Relaxed structures: P6/mmm MgB2(10-11) on P42/mnm RuO2(110)

3 cells of MgB2(10-11) on 2 of RuO2(110), with [01-1-1] along [001]; the film is strained by +1.2% and −3.8% in the plane and −0.1% along its normal. The learned potential PET-MAD placed the film on the substrate, for up to three pairs of terminations. DFT then relaxed up to 6 Å on each side of the interface, with the rest of the substrate held and the rest of the film rigid, and the same atoms of each slab alone.

The interface (36 B, 18 Mg, 32 O and 16 Ru atoms), relaxed in r2SCAN+rVV10:
102
Lattice="6.2205 0 0 0 6.3195 0 0 0 38.4" pbc="T T F"
O 3.106 0.005 7.226
O 6.216 0.005 7.226
Ru 1.553 0.001 8.319
Ru 4.663 0.001 8.319
O 1.558 4.363 8.349
O 4.668 4.363 8.349
O 1.556 1.961 8.351
O 4.666 1.961 8.351
Ru 0.002 3.162 8.495
Ru 3.112 3.162 8.495
O 0.002 0.001 9.609
O 3.112 0.001 9.609
O 3.109 3.159 10.364
O 6.219 3.159 10.364
Ru 0.001 0.002 11.548
Ru 3.112 0.002 11.548
O 1.556 1.221 11.563
O 4.667 1.221 11.563
Ru 1.555 3.16 11.578
Ru 4.665 3.16 11.578
O 1.557 5.1 11.564
O 4.667 5.1 11.564
O 0 3.16 12.798
O 3.11 3.16 12.798
O 0 0 13.498
O 3.11 0 13.498
O 1.552 1.922 14.738
O 4.657 1.921 14.746
Ru 3.099 3.159 14.695
Ru 6.214 3.158 14.692
O 1.545 4.391 14.68
O 4.662 4.382 14.697
Ru 1.565 6.315 14.767
Ru 4.66 6.298 14.766
O 0.037 6.285 16.008
O 3.092 6.261 15.985
O 0.017 3.24 16.604
O 3.058 3.302 16.604
O 4.673 1.33 17.729
Ru 4.65 3.232 17.722
Ru 1.519 3.194 17.814
O 1.617 1.288 17.928
O 4.732 5.119 17.909
Ru 6.218 0.119 17.963
Ru 3.227 0.092 18.059
O 1.501 5.16 18.632
O 3.109 3.165 19.085
O 6.079 2.907 19.241
B 4.287 6.093 20.14
B 0.35 1.945 20.211
Mg 4.179 2.057 20.341
B 2.621 3.743 20.269
Mg 6.153 4.505 20.346
Mg 1.974 0.136 20.374
B 5.82 0.478 20.719
B 1.671 2.547 21.03
B 3.781 4.736 20.977
B 0.389 6.017 22.186
B 2.46 1.821 22.301
B 4.519 3.907 22.259
Mg 4.201 0.051 22.647
Mg 0.04 2.148 22.669
Mg 2.125 4.262 22.653
B 1.8 0.344 22.999
B 3.908 2.461 23.031
B 5.984 4.59 22.979
B 4.634 1.721 24.392
B 0.474 3.845 24.388
B 2.546 5.944 24.389
Mg 2.234 2.054 24.78
Mg 4.311 4.165 24.774
Mg 0.158 6.269 24.766
B 3.986 0.287 25.15
B 6.059 2.393 25.15
B 1.912 4.5 25.15
B 0.595 1.622 26.555
B 2.669 3.728 26.555
B 4.742 5.835 26.555
Mg 4.415 1.961 26.885
Mg 0.268 4.068 26.885
Mg 2.342 6.174 26.885
B 6.171 0.179 27.251
B 2.024 2.286 27.251
B 4.097 4.392 27.251
B 2.782 1.522 28.671
B 4.855 3.629 28.671
B 0.708 5.736 28.671
Mg 0.371 1.863 28.93
Mg 2.445 3.969 28.93
Mg 4.518 6.076 28.93
B 2.086 0.129 29.355
B 4.16 2.236 29.355
B 0.013 4.342 29.355
B 4.938 1.453 30.881
B 0.79 3.559 30.881
B 2.864 5.666 30.881
Mg 2.53 1.792 31.156
Mg 4.603 3.898 31.156
Mg 0.456 6.005 31.156
B 4.248 0.058 31.273
B 0.101 2.164 31.273
B 2.174 4.271 31.273

The strained slab of P6/mmm MgB2(10-11) alone (36 B and 18 Mg atoms), relaxed in r2SCAN+rVV10:
54
Lattice="6.2205 0 0 0 6.3195 0 0 0 24" pbc="T T F"
B 0.41 1.739 6.488
B 2.484 3.845 6.488
B 4.557 5.952 6.488
Mg 2.119 0.013 6.652
Mg 4.193 2.119 6.652
Mg 0.046 4.226 6.652
B 5.915 0.367 6.864
B 1.768 2.474 6.865
B 3.842 4.581 6.865
B 2.532 1.709 8.475
B 4.605 3.815 8.475
B 0.458 5.922 8.475
Mg 0.097 2.088 8.862
Mg 2.171 4.195 8.862
Mg 4.244 6.301 8.862
B 1.825 0.327 9.124
B 3.899 2.433 9.125
B 5.972 4.54 9.124
B 4.663 1.67 10.582
B 0.516 3.776 10.582
B 2.589 5.883 10.582
Mg 2.261 2.006 10.941
Mg 4.334 4.113 10.941
Mg 0.187 6.219 10.941
B 4.003 0.242 11.299
B 6.077 2.349 11.299
B 1.929 4.455 11.299
B 0.613 1.577 12.705
B 2.686 3.684 12.705
B 4.76 5.79 12.705
Mg 4.432 1.917 13.034
Mg 0.285 4.023 13.034
Mg 2.359 6.13 13.034
B 6.188 0.135 13.4
B 2.041 2.241 13.4
B 4.114 4.348 13.4
B 2.799 1.478 14.82
B 4.872 3.584 14.82
B 0.725 5.691 14.82
Mg 0.388 1.818 15.079
Mg 2.462 3.925 15.079
Mg 4.535 6.031 15.079
B 2.103 0.085 15.505
B 4.177 2.191 15.505
B 0.03 4.298 15.505
B 4.955 1.408 17.03
B 0.808 3.515 17.03
B 2.881 5.621 17.03
Mg 2.547 1.747 17.305
Mg 4.62 3.854 17.305
Mg 0.473 5.96 17.305
B 4.265 0.013 17.423
B 0.118 2.12 17.423
B 2.191 4.226 17.423
